Relaxed structures from a DFT study of these cases:
- the reaction OH* + Hacac → acac* + H2O (Hacac = acetylacetone (enol)) on wurtzite CoO(0001) with 5.7 bridging OH per nm² (a model of cobalt's native oxide)
- the reaction Hacac → acac* + H* (by O-H scission; Hacac = acetylacetone (enol)) on wurtzite CoO(0001) with 5.7 bridging OH per nm² (a model of cobalt's native oxide)
- acetylacetone (enol) adsorbed on wurtzite CoO(0001) with 5.7 bridging OH per nm² (a model of cobalt's native oxide)

They can include metastable forms and reference structures, such as a clean host or a free molecule. Learned potentials proposed many of the starting structures, and made any amorphous part.

A slab (C5Co48H24O58), relaxed in r2SCAN+rVV10 with the first 40 atoms held:
135
Lattice="12.7368 0 0 -6.3684 11.0304 0 0 0 30" pbc="T T F"
H 1.754 0.906 6.001
H 8.122 0.905 6.001
H 0.161 3.662 6
H 6.529 3.664 6.001
H -1.429 6.42 6.001
H 4.937 6.42 6.001
H -3.023 9.176 6.001
H 3.343 9.178 6.001
O 1.616 0.842 6.953
O 7.983 0.842 6.953
O 4.662 0.851 7.036
O 11.029 0.853 7.035
O 0.023 3.598 6.952
O 3.07 3.609 7.035
O 6.391 3.6 6.953
O 9.437 3.61 7.036
O -1.568 6.356 6.953
O 1.477 6.366 7.036
O 4.799 6.357 6.953
O 7.845 6.368 7.035
O -3.161 9.113 6.953
O -0.115 9.124 7.035
O 3.206 9.114 6.953
O 6.253 9.126 7.036
Co -0.131 1.685 7.573
Co 6.238 1.686 7.574
Co -1.722 4.443 7.574
Co 4.645 4.444 7.574
Co -3.314 7.199 7.574
Co 3.053 7.201 7.574
Co -4.906 9.958 7.574
Co 1.46 9.959 7.574
Co 3.228 1.888 7.74
Co 9.595 1.89 7.74
Co 1.635 4.645 7.739
Co 8.002 4.647 7.74
Co 0.044 7.403 7.741
Co 6.411 7.405 7.74
Co -1.55 10.16 7.74
Co 4.818 10.162 7.739
O 6.359 1.771 9.517
O -0.061 1.919 9.501
O -1.691 4.635 9.52
O 4.758 4.552 9.515
O 3.155 7.327 9.529
O -3.269 7.412 9.513
O 1.557 10.053 9.517
O -4.856 10.181 9.51
O 3.251 1.802 9.702
O 9.514 1.915 9.696
O 1.664 4.563 9.703
O 7.963 4.671 9.703
O 0.049 7.279 9.693
O 6.353 7.421 9.701
O -1.554 10.07 9.69
O 4.751 10.179 9.705
Co 1.528 0.997 10.138
Co 6.363 3.628 10.105
Co -0.067 3.763 10.132
Co 4.75 6.396 10.139
Co -1.675 6.485 10.143
Co -3.263 9.257 10.145
Co 7.951 0.851 10.183
Co 3.141 9.162 10.193
Co 11.129 1.028 10.329
Co 4.832 0.87 10.388
Co 3.244 3.637 10.396
Co 9.531 3.744 10.426
Co 1.641 6.395 10.404
Co 7.946 6.517 10.388
Co 0.028 9.128 10.359
Co 6.357 9.275 10.359
O 6.454 3.447 12.012
O -0.133 3.892 12.046
O 8.077 0.646 12.086
O 1.447 1.094 12.054
O 4.834 6.203 12.052
O -1.77 6.571 12.057
O 3.234 9.048 12.127
O -3.34 9.361 12.06
O 11.127 1.149 12.301
O 0.065 9.008 12.312
O 4.897 0.769 12.381
O 3.321 3.543 12.395
O 9.488 3.773 12.429
O 1.732 6.323 12.407
O 7.894 6.576 12.387
O 6.349 9.324 12.361
Co 4.681 10.264 12.703
Co 6.567 1.683 12.764
Co -0.014 2.113 12.822
Co 4.988 4.444 12.843
Co 3.386 7.256 12.842
Co -3.23 7.577 12.837
Co -4.798 10.35 12.849
Co 3.188 1.64 12.871
Co 1.602 4.424 12.88
Co 7.791 4.66 12.859
Co -1.645 4.802 12.857
Co -0.028 7.141 12.907
Co 6.188 7.42 12.861
Co -1.593 9.887 12.902
Co 9.39 1.845 12.985
Co 1.686 9.932 12.994
O 0.959 3.121 14.241
O 3.428 10.74 14.197
O 2.542 0.357 14.25
O 7.837 2.001 14.32
O 6.369 4.724 14.262
O -0.682 5.841 14.26
O 4.772 7.53 14.282
O -2.253 8.576 14.254
H 1.546 2.612 14.811
H 7.624 2.801 14.817
H 6.244 5.482 14.843
H -1.665 8.036 14.795
O 0.724 10.578 14.818
H -3.24 10.901 14.841
H 7.444 0.48 14.918
H -0.098 5.36 14.857
H 4.747 8.303 14.858
O 1.494 8.482 14.945
H 2.322 8.071 15.231
C 3.581 10.668 15.508
H 5.722 10.651 15.564
H 11.369 1.207 15.751
C 1.308 9.68 15.775
C 11.254 0.155 16.031
C 2.607 10.173 16.313
H -0.64 9.042 16.386
C 0.29 9.371 16.848
H 11.334 0.061 17.112
H 2.748 10.158 17.385
H 0.091 10.269 17.436
H 0.662 8.59 17.512

A slab (C5Co48H24O58), relaxed in r2SCAN+rVV10 with the first 40 atoms held:
135
Lattice="12.7368 0 0 -6.3684 11.0304 0 0 0 30" pbc="T T F"
H 1.754 0.906 6.001
H 8.122 0.905 6.001
H 0.161 3.662 6
H 6.529 3.664 6.001
H -1.429 6.42 6.001
H 4.937 6.42 6.001
H -3.023 9.176 6.001
H 3.343 9.178 6.001
O 1.616 0.842 6.953
O 7.983 0.842 6.953
O 4.662 0.851 7.036
O 11.029 0.853 7.035
O 0.023 3.598 6.952
O 3.07 3.609 7.035
O 6.391 3.6 6.953
O 9.437 3.61 7.036
O -1.568 6.356 6.953
O 1.477 6.366 7.036
O 4.799 6.357 6.953
O 7.845 6.368 7.035
O -3.161 9.113 6.953
O -0.115 9.124 7.035
O 3.206 9.114 6.953
O 6.253 9.126 7.036
Co -0.131 1.685 7.573
Co 6.238 1.686 7.574
Co -1.722 4.443 7.574
Co 4.645 4.444 7.574
Co -3.314 7.199 7.574
Co 3.053 7.201 7.574
Co -4.906 9.958 7.574
Co 1.46 9.959 7.574
Co 3.228 1.888 7.74
Co 9.595 1.89 7.74
Co 1.635 4.645 7.739
Co 8.002 4.647 7.74
Co 0.044 7.403 7.741
Co 6.411 7.405 7.74
Co -1.55 10.16 7.74
Co 4.818 10.162 7.739
O 6.337 1.821 9.523
O -0.091 1.893 9.514
O 4.754 4.545 9.527
O -1.676 4.655 9.51
O 3.19 7.285 9.526
O -3.243 7.429 9.5
O 1.558 10.082 9.517
O -4.867 10.171 9.517
O 3.232 1.786 9.687
O 9.527 1.897 9.702
O 1.637 4.536 9.684
O 7.923 4.639 9.697
O 0.055 7.316 9.694
O 6.332 7.419 9.724
O -1.535 10.058 9.694
O 4.77 10.199 9.696
Co -0.078 3.739 10.145
Co -1.659 6.497 10.137
Co 3.164 9.155 10.078
Co -3.26 9.27 10.139
Co 7.913 0.896 10.179
Co 1.516 0.995 10.151
Co 4.76 6.34 10.231
Co 6.322 3.637 10.26
Co 1.637 6.37 10.343
Co 7.967 6.499 10.305
Co 4.827 0.878 10.367
Co 11.122 1.016 10.395
Co 3.231 3.626 10.393
Co 9.527 3.752 10.363
Co 0.051 9.15 10.384
Co 6.348 9.288 10.378
O 3.276 9.011 11.991
O 7.975 0.716 12.088
O 1.439 1.102 12.065
O -0.149 3.846 12.058
O -1.741 6.609 12.051
O -3.365 9.365 12.055
O 6.385 3.521 12.157
O 4.875 6.202 12.196
O 4.905 0.736 12.331
O 3.286 3.546 12.332
O 1.672 6.277 12.326
O 7.981 6.594 12.291
O 11.081 1.087 12.402
O 9.522 3.825 12.352
O 0.135 9.042 12.383
O 6.288 9.343 12.402
Co 3.311 7.216 12.642
Co 6.281 7.424 12.6
Co 7.821 4.687 12.836
Co -1.623 4.827 12.833
Co -3.195 7.601 12.845
Co -1.597 9.907 12.838
Co 1.782 9.979 12.812
Co -4.822 10.365 12.85
Co 3.224 1.647 12.898
Co 9.358 1.936 12.869
Co -0.03 2.082 12.866
Co 1.618 4.368 12.879
Co -0.012 7.145 12.872
Co 4.589 10.223 12.853
Co 6.505 1.727 13.008
Co 4.918 4.436 13.269
O -0.646 5.852 14.248
O -2.221 8.637 14.242
O 2.526 0.336 14.253
O 8.028 2.025 14.328
O 5.003 2.621 14.318
O 0.924 3.127 14.278
O 3.159 10.186 14.296
O 6.664 4.956 14.372
O 4.136 7.704 14.503
H 7.937 2.836 14.846
O 3.66 5.113 14.812
H -0.056 5.304 14.778
H -1.63 8.137 14.816
H 3.688 8.519 14.824
H -3.284 10.831 14.827
H 1.514 2.652 14.875
H 6.746 5.749 14.911
H 3.021 10.947 14.872
H 3.869 6.887 14.977
H 5.148 0.317 15.467
C 4.686 2.399 15.536
C 3.407 4.519 15.914
C 5.255 1.16 16.157
H 6.33 1.305 16.295
C 3.867 3.249 16.29
H 1.675 5.668 16.378
C 2.567 5.299 16.889
H 4.794 0.919 17.113
H 3.127 6.174 17.233
H 3.608 2.917 17.286
H 2.271 4.715 17.757

A slab (C5Co48H24O58), relaxed in r2SCAN+rVV10 with the first 40 atoms held:
135
Lattice="12.7368 0 0 -6.3684 11.0304 0 0 0 30" pbc="T T F"
H 1.754 0.906 6.001
H 8.122 0.905 6.001
H 0.161 3.662 6
H 6.529 3.664 6.001
H -1.429 6.42 6.001
H 4.937 6.42 6.001
H -3.023 9.176 6.001
H 3.343 9.178 6.001
O 1.616 0.842 6.953
O 7.983 0.842 6.953
O 4.662 0.851 7.036
O 11.029 0.853 7.035
O 0.023 3.598 6.952
O 3.07 3.609 7.035
O 6.391 3.6 6.953
O 9.437 3.61 7.036
O -1.568 6.356 6.953
O 1.477 6.366 7.036
O 4.799 6.357 6.953
O 7.845 6.368 7.035
O -3.161 9.113 6.953
O -0.115 9.124 7.035
O 3.206 9.114 6.953
O 6.253 9.126 7.036
Co -0.131 1.685 7.573
Co 6.238 1.686 7.574
Co -1.722 4.443 7.574
Co 4.645 4.444 7.574
Co -3.314 7.199 7.574
Co 3.053 7.201 7.574
Co -4.906 9.958 7.574
Co 1.46 9.959 7.574
Co 3.228 1.888 7.74
Co 9.595 1.89 7.74
Co 1.635 4.645 7.739
Co 8.002 4.647 7.74
Co 0.044 7.403 7.741
Co 6.411 7.405 7.74
Co -1.55 10.16 7.74
Co 4.818 10.162 7.739
O 6.305 1.764 9.526
O -0.078 1.882 9.532
O -1.623 4.605 9.534
O 4.823 4.576 9.483
O 3.165 7.291 9.513
O -3.229 7.382 9.516
O 1.565 10.055 9.512
O -4.856 10.176 9.519
O 3.206 1.777 9.701
O 9.516 1.911 9.693
O 1.601 4.559 9.695
O 7.971 4.671 9.698
O 0.042 7.32 9.71
O 6.382 7.428 9.694
O -1.528 10.099 9.709
O 4.736 10.189 9.685
Co 7.928 0.873 10.136
Co 6.387 3.615 10.124
Co 4.781 6.406 10.13
Co 3.16 9.14 10.139
Co -3.242 9.244 10.077
Co 1.492 0.981 10.226
Co 3.253 3.663 10.232
Co -1.645 6.443 10.17
Co -0.063 3.689 10.279
Co 6.326 9.281 10.336
Co 4.785 0.891 10.442
Co 11.109 1.011 10.395
Co 9.555 3.754 10.403
Co 1.637 6.396 10.377
Co 7.961 6.512 10.386
Co 0.048 9.16 10.39
O 7.995 0.66 12.039
O 6.487 3.407 12.025
O 4.875 6.209 12.03
O 3.228 8.936 12.039
O -3.291 9.308 11.999
O -1.729 6.482 12.097
O 1.478 1.031 12.163
O -0.022 3.731 12.212
O 3.42 3.656 12.17
O 6.232 9.31 12.325
O 11.05 1.055 12.351
O 9.513 3.834 12.377
O 1.71 6.323 12.379
O 7.901 6.587 12.384
O 0.091 9.075 12.393
O 4.774 0.822 12.484
Co -4.847 10.214 12.656
Co 6.522 1.661 12.85
Co 1.699 4.412 12.778
Co 5.043 4.463 12.81
Co 7.82 4.657 12.835
Co 3.389 7.195 12.839
Co -3.191 7.531 12.799
Co 3.126 1.857 12.876
Co 9.367 1.905 12.859
Co -0.012 7.172 12.854
Co 6.185 7.427 12.868
Co -1.622 9.927 12.867
Co 1.773 9.956 12.862
Co 4.555 10.201 12.859
Co -1.546 4.756 13.043
Co -0.019 1.972 13.199
O 1.831 2.876 14.121
O 6.398 4.742 14.246
O 7.909 1.956 14.253
O 4.752 7.507 14.269
O -2.305 8.608 14.273
O 3.151 10.231 14.281
O -1.378 3.098 14.385
O -0.584 6.022 14.353
O -4.013 10.61 14.508
O -0.046 0.668 14.843
H 7.739 2.722 14.812
H 6.255 5.515 14.804
H -1.701 8.092 14.821
H 4.564 8.297 14.789
H -3.518 9.826 14.838
H 3.033 11.009 14.84
H 0.082 5.66 14.946
H -4.804 10.853 15.029
H 1.852 2.911 15.08
H 9.248 4.29 15.299
C 10.806 2.847 15.504
C 11.92 0.647 15.86
C 9.923 3.916 16.075
C 11.01 1.651 16.21
H 5.81 9.581 16.155
H -2.191 4.765 16.372
C 5.697 10.482 16.762
H 9.348 3.57 16.932
H 10.449 1.514 17.124
H 4.855 10.364 17.441
H 6.608 10.589 17.359

A slab (C5Co48H24O58), relaxed in r2SCAN+rVV10 with the first 40 atoms held:
135
Lattice="12.7368 0 0 -6.3684 11.0304 0 0 0 30" pbc="T T F"
H 1.754 0.906 6.001
H 8.122 0.905 6.001
H 0.161 3.662 6
H 6.529 3.664 6.001
H -1.429 6.42 6.001
H 4.937 6.42 6.001
H -3.023 9.176 6.001
H 3.343 9.178 6.001
O 1.616 0.842 6.953
O 7.983 0.842 6.953
O 4.662 0.851 7.036
O 11.029 0.853 7.035
O 0.023 3.598 6.952
O 3.07 3.609 7.035
O 6.391 3.6 6.953
O 9.437 3.61 7.036
O -1.568 6.356 6.953
O 1.477 6.366 7.036
O 4.799 6.357 6.953
O 7.845 6.368 7.035
O -3.161 9.113 6.953
O -0.115 9.124 7.035
O 3.206 9.114 6.953
O 6.253 9.126 7.036
Co -0.131 1.685 7.573
Co 6.238 1.686 7.574
Co -1.722 4.443 7.574
Co 4.645 4.444 7.574
Co -3.314 7.199 7.574
Co 3.053 7.201 7.574
Co -4.906 9.958 7.574
Co 1.46 9.959 7.574
Co 3.228 1.888 7.74
Co 9.595 1.89 7.74
Co 1.635 4.645 7.739
Co 8.002 4.647 7.74
Co 0.044 7.403 7.741
Co 6.411 7.405 7.74
Co -1.55 10.16 7.74
Co 4.818 10.162 7.739
O 6.358 1.776 9.511
O -0.086 1.915 9.518
O 4.751 4.543 9.515
O -1.673 4.648 9.513
O 3.163 7.294 9.517
O -3.245 7.402 9.519
O 1.582 10.051 9.511
O -4.856 10.163 9.511
O 3.258 1.792 9.699
O 9.543 1.926 9.694
O 1.637 4.541 9.707
O 7.93 4.69 9.694
O 0.054 7.3 9.709
O 6.357 7.443 9.702
O -1.534 10.057 9.699
O 4.766 10.19 9.702
Co 7.965 0.869 10.131
Co 1.521 0.99 10.1
Co 6.353 3.626 10.124
Co 4.77 6.388 10.134
Co 3.18 9.137 10.146
Co -3.256 9.25 10.14
Co -0.09 3.754 10.198
Co -1.659 6.476 10.177
Co 4.841 0.865 10.379
Co 11.123 1.013 10.383
Co 3.231 3.632 10.385
Co 9.523 3.779 10.379
Co 1.645 6.378 10.393
Co 7.947 6.534 10.386
Co 0.061 9.144 10.376
Co 6.351 9.289 10.399
O 8.083 0.682 12.032
O 1.459 1.085 12.014
O 6.429 3.411 12.027
O 4.876 6.182 12.039
O -0.172 3.897 12.118
O -1.73 6.532 12.099
O 3.281 8.936 12.053
O -3.348 9.348 12.058
O 9.456 3.864 12.342
O 4.923 0.755 12.373
O 11.085 1.088 12.38
O 3.316 3.533 12.383
O 1.741 6.272 12.391
O 7.899 6.603 12.385
O 0.144 9.066 12.37
O 6.303 9.368 12.402
Co 3.204 1.626 12.824
Co 6.586 1.661 12.827
Co -0.022 2.071 12.77
Co 4.978 4.431 12.846
Co 7.76 4.679 12.813
Co 0.016 7.164 12.839
Co -3.2 7.566 12.835
Co 1.809 9.963 12.841
Co -4.811 10.353 12.844
Co 9.385 1.961 12.882
Co 1.585 4.378 12.894
Co 3.4 7.181 12.851
Co 6.189 7.448 12.855
Co -1.595 9.889 12.861
Co 4.585 10.211 12.877
Co -1.656 4.838 13.081
O 2.561 0.364 14.222
O 1.024 2.992 14.241
O -2.211 8.591 14.232
O 7.927 1.975 14.264
O 6.364 4.744 14.254
O 4.78 7.501 14.265
O 3.161 10.291 14.283
O -0.565 6.074 14.365
O -1.767 3.417 14.649
H 1.683 2.438 14.681
H 9.352 0.068 14.783
H 7.731 2.735 14.823
H 6.209 5.533 14.787
H -1.587 8.068 14.752
H 4.641 8.278 14.819
H -3.225 10.906 14.814
H 0.088 5.641 14.926
H -0.457 2.05 15.195
H 8.717 4.812 15.272
O -0.58 1.222 15.723
C 10.327 3.494 15.731
H -2.566 5.598 15.876
C 9.525 4.725 16.011
C 11.159 1.331 16.578
C 10.332 2.424 16.668
H 4.362 10.319 16.823
H 9.088 4.727 17.008
C 11.023 0.137 17.449
H 9.624 2.451 17.483
H 5.615 10.92 17.904
H 10.27 0.284 18.219

A slab (C5Co48H24O58), relaxed in r2SCAN+rVV10 with the first 40 atoms held:
135
Lattice="12.7368 0 0 -6.3684 11.0304 0 0 0 30" pbc="T T F"
H 1.754 0.906 6.001
H 8.122 0.905 6.001
H 0.161 3.662 6
H 6.529 3.664 6.001
H -1.429 6.42 6.001
H 4.937 6.42 6.001
H -3.023 9.176 6.001
H 3.343 9.178 6.001
O 1.616 0.842 6.953
O 7.983 0.842 6.953
O 4.662 0.851 7.036
O 11.029 0.853 7.035
O 0.023 3.598 6.952
O 3.07 3.609 7.035
O 6.391 3.6 6.953
O 9.437 3.61 7.036
O -1.568 6.356 6.953
O 1.477 6.366 7.036
O 4.799 6.357 6.953
O 7.845 6.368 7.035
O -3.161 9.113 6.953
O -0.115 9.124 7.035
O 3.206 9.114 6.953
O 6.253 9.126 7.036
Co -0.131 1.685 7.573
Co 6.238 1.686 7.574
Co -1.722 4.443 7.574
Co 4.645 4.444 7.574
Co -3.314 7.199 7.574
Co 3.053 7.201 7.574
Co -4.906 9.958 7.574
Co 1.46 9.959 7.574
Co 3.228 1.888 7.74
Co 9.595 1.89 7.74
Co 1.635 4.645 7.739
Co 8.002 4.647 7.74
Co 0.044 7.403 7.741
Co 6.411 7.405 7.74
Co -1.55 10.16 7.74
Co 4.818 10.162 7.739
O 6.341 1.771 9.518
O -0.073 1.896 9.516
O 4.757 4.534 9.514
O -1.669 4.658 9.514
O 3.163 7.295 9.515
O -3.265 7.416 9.512
O 1.574 10.05 9.514
O -4.866 10.184 9.512
O 3.255 1.794 9.699
O 9.545 1.918 9.701
O 1.652 4.553 9.7
O 7.943 4.678 9.701
O 0.063 7.311 9.705
O 6.353 7.439 9.699
O -1.528 10.068 9.703
O 4.755 10.194 9.701
Co 7.951 0.868 10.126
Co 6.357 3.618 10.134
Co -0.069 3.744 10.14
Co 4.766 6.38 10.125
Co -1.664 6.506 10.135
Co 3.172 9.139 10.144
Co -3.26 9.269 10.122
Co 1.534 0.998 10.155
Co 4.824 0.871 10.42
Co 11.134 1.01 10.388
Co 3.236 3.626 10.399
Co 9.535 3.77 10.378
Co 1.647 6.386 10.392
Co 7.94 6.528 10.381
Co 0.056 9.149 10.396
Co 6.346 9.289 10.38
O 8.064 0.668 12.03
O 6.456 3.425 12.039
O 4.865 6.185 12.029
O -3.355 9.351 12.035
O 1.479 1.116 12.071
O -0.158 3.848 12.059
O -1.751 6.61 12.05
O 3.259 8.934 12.051
O 4.906 0.757 12.409
O 11.103 1.078 12.389
O 3.306 3.561 12.378
O 9.5 3.844 12.376
O 1.719 6.299 12.392
O 7.892 6.591 12.376
O 0.13 9.049 12.395
O 6.293 9.352 12.379
Co 6.585 1.668 12.836
Co 9.386 1.927 12.836
Co -0.018 2.072 12.847
Co 4.984 4.437 12.844
Co 7.782 4.673 12.848
Co -1.628 4.837 12.844
Co 3.392 7.182 12.847
Co 6.18 7.438 12.844
Co -3.236 7.579 12.838
Co -4.826 10.347 12.819
Co 1.595 4.396 12.863
Co -0.008 7.156 12.873
Co -1.615 9.886 12.865
Co 1.791 9.954 12.859
Co 4.582 10.192 12.858
Co 3.186 1.654 13.021
O -0.64 5.863 14.243
O -2.27 8.605 14.239
O 2.472 0.256 14.283
O 7.991 2.001 14.257
O 0.956 3.118 14.254
O 6.38 4.785 14.261
O 4.773 7.485 14.268
O 3.169 10.297 14.272
H 9.409 0.093 14.753
O 4.516 2.297 14.753
H 7.864 2.788 14.8
H -0.047 5.353 14.805
H 6.259 5.604 14.758
H -1.678 8.123 14.826
H 4.639 8.26 14.825
H -3.344 10.733 14.848
H 5.167 0.869 14.877
H 1.535 2.634 14.852
O 5.755 0.205 15.365
H 3.908 4.676 15.445
C 4.826 2.796 15.874
C 4.177 4.069 16.311
C 6.178 0.849 16.435
H 1.586 10.766 16.633
C 5.731 2.117 16.734
H 3.257 3.82 16.851
H 4.816 4.642 16.981
C 7.129 0.073 17.264
H 6.062 2.589 17.647
H 0.267 10.207 17.647
H 7.51 0.66 18.096

A slab (C5Co48H24O58), relaxed in r2SCAN+rVV10 with the first 40 atoms held:
135
Lattice="12.7368 0 0 -6.3684 11.0304 0 0 0 30" pbc="T T F"
H 1.754 0.906 6.001
H 8.122 0.905 6.001
H 0.161 3.662 6
H 6.529 3.664 6.001
H -1.429 6.42 6.001
H 4.937 6.42 6.001
H -3.023 9.176 6.001
H 3.343 9.178 6.001
O 1.616 0.842 6.953
O 7.983 0.842 6.953
O 4.662 0.851 7.036
O 11.029 0.853 7.035
O 0.023 3.598 6.952
O 3.07 3.609 7.035
O 6.391 3.6 6.953
O 9.437 3.61 7.036
O -1.568 6.356 6.953
O 1.477 6.366 7.036
O 4.799 6.357 6.953
O 7.845 6.368 7.035
O -3.161 9.113 6.953
O -0.115 9.124 7.035
O 3.206 9.114 6.953
O 6.253 9.126 7.036
Co -0.131 1.685 7.573
Co 6.238 1.686 7.574
Co -1.722 4.443 7.574
Co 4.645 4.444 7.574
Co -3.314 7.199 7.574
Co 3.053 7.201 7.574
Co -4.906 9.958 7.574
Co 1.46 9.959 7.574
Co 3.228 1.888 7.74
Co 9.595 1.89 7.74
Co 1.635 4.645 7.739
Co 8.002 4.647 7.74
Co 0.044 7.403 7.741
Co 6.411 7.405 7.74
Co -1.55 10.16 7.74
Co 4.818 10.162 7.739
O 6.363 1.766 9.52
O -0.079 1.905 9.51
O 4.767 4.532 9.517
O -1.679 4.647 9.514
O 3.165 7.317 9.525
O -3.277 7.422 9.514
O 1.565 10.066 9.512
O -4.857 10.179 9.513
O 3.245 1.794 9.701
O 9.518 1.904 9.704
O 1.664 4.546 9.704
O 7.938 4.684 9.703
O 0.051 7.273 9.691
O 6.352 7.435 9.701
O -1.549 10.078 9.688
O 4.752 10.187 9.703
Co 1.52 0.994 10.14
Co 6.366 3.606 10.144
Co -0.07 3.749 10.131
Co 4.764 6.382 10.116
Co -1.681 6.497 10.134
Co 7.943 0.851 10.215
Co 3.149 9.166 10.174
Co -3.258 9.267 10.151
Co 0.038 9.133 10.337
Co 4.835 0.877 10.401
Co 11.122 1.014 10.369
Co 3.248 3.625 10.393
Co 9.523 3.757 10.375
Co 1.647 6.385 10.385
Co 7.94 6.53 10.394
Co 6.35 9.287 10.374
O -0.141 3.878 12.047
O 4.878 6.179 12.031
O -1.79 6.591 12.05
O 8.065 0.631 12.117
O 1.435 1.106 12.059
O 6.467 3.408 12.051
O 3.212 9.003 12.084
O -3.304 9.398 12.065
O 0.112 8.983 12.276
O 4.909 0.803 12.38
O 11.098 1.116 12.362
O 3.325 3.535 12.394
O 9.484 3.839 12.367
O 1.731 6.299 12.396
O 7.896 6.614 12.397
O 6.316 9.348 12.371
Co 3.406 7.217 12.743
Co -0.033 2.101 12.836
Co 4.997 4.425 12.841
Co 7.778 4.69 12.838
Co -1.647 4.819 12.834
Co -0.044 7.131 12.849
Co -3.226 7.622 12.848
Co 4.612 10.235 12.821
Co -4.808 10.35 12.829
Co 3.195 1.624 12.862
Co 6.59 1.67 12.934
Co 9.371 1.919 12.86
Co 1.605 4.401 12.863
Co 6.176 7.441 12.863
Co -1.522 9.908 12.908
Co 1.723 9.916 13.06
O 2.535 0.34 14.249
O 0.954 3.126 14.246
O -0.658 5.829 14.24
O 8.005 2.125 14.302
O 6.369 4.768 14.263
O 4.712 7.567 14.254
O -2.239 8.626 14.272
O 3.362 10.324 14.329
O 0.235 10.612 14.387
H 7.898 2.979 14.738
H 2.188 7.516 14.697
H 4.587 8.438 14.659
H 1.545 2.607 14.803
H -0.064 5.285 14.77
H 6.237 5.55 14.811
H -1.664 8.106 14.846
O 1.503 8.201 14.845
H -3.26 10.82 14.794
H 9.691 0.093 14.866
H 4.87 0.962 15.619
C 0.155 10.652 15.64
C 1.534 8.626 16.119
C 5.723 0.724 16.257
H 6.356 1.617 16.285
C 0.835 9.732 16.499
H 3.364 7.721 16.673
C 2.337 7.79 17.045
H 1.937 6.771 17.075
H 5.388 0.489 17.266
H 0.821 9.947 17.559
H 2.346 8.199 18.052

A slab (C5Co48H24O58), relaxed in r2SCAN+rVV10 with the first 40 atoms held:
135
Lattice="12.7368 0 0 -6.3684 11.0304 0 0 0 30" pbc="T T F"
H 1.754 0.906 6
H 8.122 0.905 6.001
H 0.161 3.662 6
H 6.529 3.664 6.001
H -1.429 6.42 6.001
H 4.937 6.42 6
H -3.023 9.176 6.001
H 3.343 9.178 6.001
O 1.616 0.842 6.953
O 7.983 0.842 6.953
O 4.662 0.851 7.036
O 11.029 0.853 7.035
O 0.023 3.598 6.952
O 3.07 3.609 7.035
O 6.391 3.6 6.953
O 9.437 3.61 7.036
O -1.568 6.356 6.953
O 1.477 6.366 7.036
O 4.799 6.357 6.953
O 7.845 6.368 7.035
O -3.161 9.113 6.953
O -0.115 9.124 7.035
O 3.206 9.114 6.953
O 6.253 9.126 7.036
Co -0.131 1.685 7.573
Co 6.238 1.686 7.574
Co -1.722 4.443 7.574
Co 4.645 4.444 7.574
Co -3.314 7.199 7.574
Co 3.053 7.201 7.574
Co -4.906 9.958 7.574
Co 1.46 9.959 7.574
Co 3.228 1.888 7.74
Co 9.595 1.89 7.74
Co 1.635 4.645 7.739
Co 8.002 4.647 7.74
Co 0.044 7.403 7.741
Co 6.411 7.405 7.739
Co -1.55 10.16 7.74
Co 4.818 10.162 7.739
O 6.347 1.802 9.535
O -0.082 1.912 9.497
O 4.76 4.523 9.527
O -1.651 4.7 9.491
O 3.176 7.303 9.528
O -3.292 7.404 9.519
O -4.886 10.14 9.514
O 1.558 10.118 9.535
O 3.205 1.773 9.677
O 9.534 1.89 9.694
O 1.626 4.579 9.686
O 7.943 4.672 9.701
O 0.067 7.342 9.707
O 6.323 7.395 9.712
O -1.551 10.043 9.694
O 4.745 10.142 9.693
Co 1.493 0.959 10.122
Co -0.081 3.752 10.127
Co -1.662 6.538 10.131
Co -3.276 9.252 10.146
Co 7.934 0.908 10.246
Co 6.362 3.635 10.191
Co 4.74 6.357 10.198
Co 3.129 9.154 10.171
Co 4.804 0.865 10.34
Co 11.138 0.972 10.329
Co 3.196 3.618 10.328
Co 9.565 3.759 10.304
Co 1.645 6.407 10.394
Co 7.922 6.516 10.399
Co 0.056 9.179 10.409
Co 6.328 9.243 10.397
O 1.384 1.034 12.029
O -0.173 3.833 12.039
O -1.746 6.658 12.045
O 6.532 3.547 12.128
O 4.834 6.1 12.124
O 3.135 8.969 12.079
O -3.377 9.363 12.06
O 8.028 0.883 12.185
O 4.794 0.778 12.3
O 11.159 0.97 12.294
O 3.171 3.497 12.297
O 9.613 3.826 12.261
O 1.693 6.294 12.388
O 7.871 6.579 12.419
O 0.125 9.127 12.41
O 6.285 9.281 12.394
Co 3.109 1.597 12.839
Co -0.058 2.047 12.811
Co 4.875 4.311 12.764
Co 7.96 4.677 12.831
Co -1.594 4.878 12.82
Co 3.348 7.211 12.847
Co 6.434 1.743 12.922
Co 9.543 1.942 12.853
Co 1.526 4.397 12.884
Co -0.003 7.223 12.86
Co 6.158 7.387 12.918
Co -3.247 7.593 12.852
Co -1.631 9.923 12.871
Co 4.567 10.135 12.867
Co -4.865 10.311 12.862
Co 1.747 10.098 12.992
O 0.869 3.079 14.246
O -0.641 5.922 14.23
O -2.249 8.61 14.247
O 2.447 0.366 14.254
O 5.249 3.046 14.323
O 4.697 7.538 14.251
O 3.217 10.347 14.297
O 6.662 0.609 14.549
H 9.554 0.168 14.769
O 9.512 2.171 14.803
H 1.441 2.528 14.794
O 8.002 4.157 14.783
H -0.07 5.445 14.841
H -1.664 8.059 14.781
H 4.571 8.31 14.815
H 8.653 3.325 14.888
H -3.335 10.964 14.884
H 7.13 3.849 15.057
H 10.371 2.415 15.163
C 4.802 2.729 15.49
H 3.031 3.904 15.45
C 6.076 0.58 15.674
C 3.874 3.715 16.125
H -0.619 9.576 16.141
C 5.184 1.565 16.153
H 4.392 4.671 16.242
H 1.035 10.125 16.415
C -0.014 10.405 16.522
H 4.765 1.404 17.137
H 3.499 3.383 17.091
H -0.264 10.56 17.569
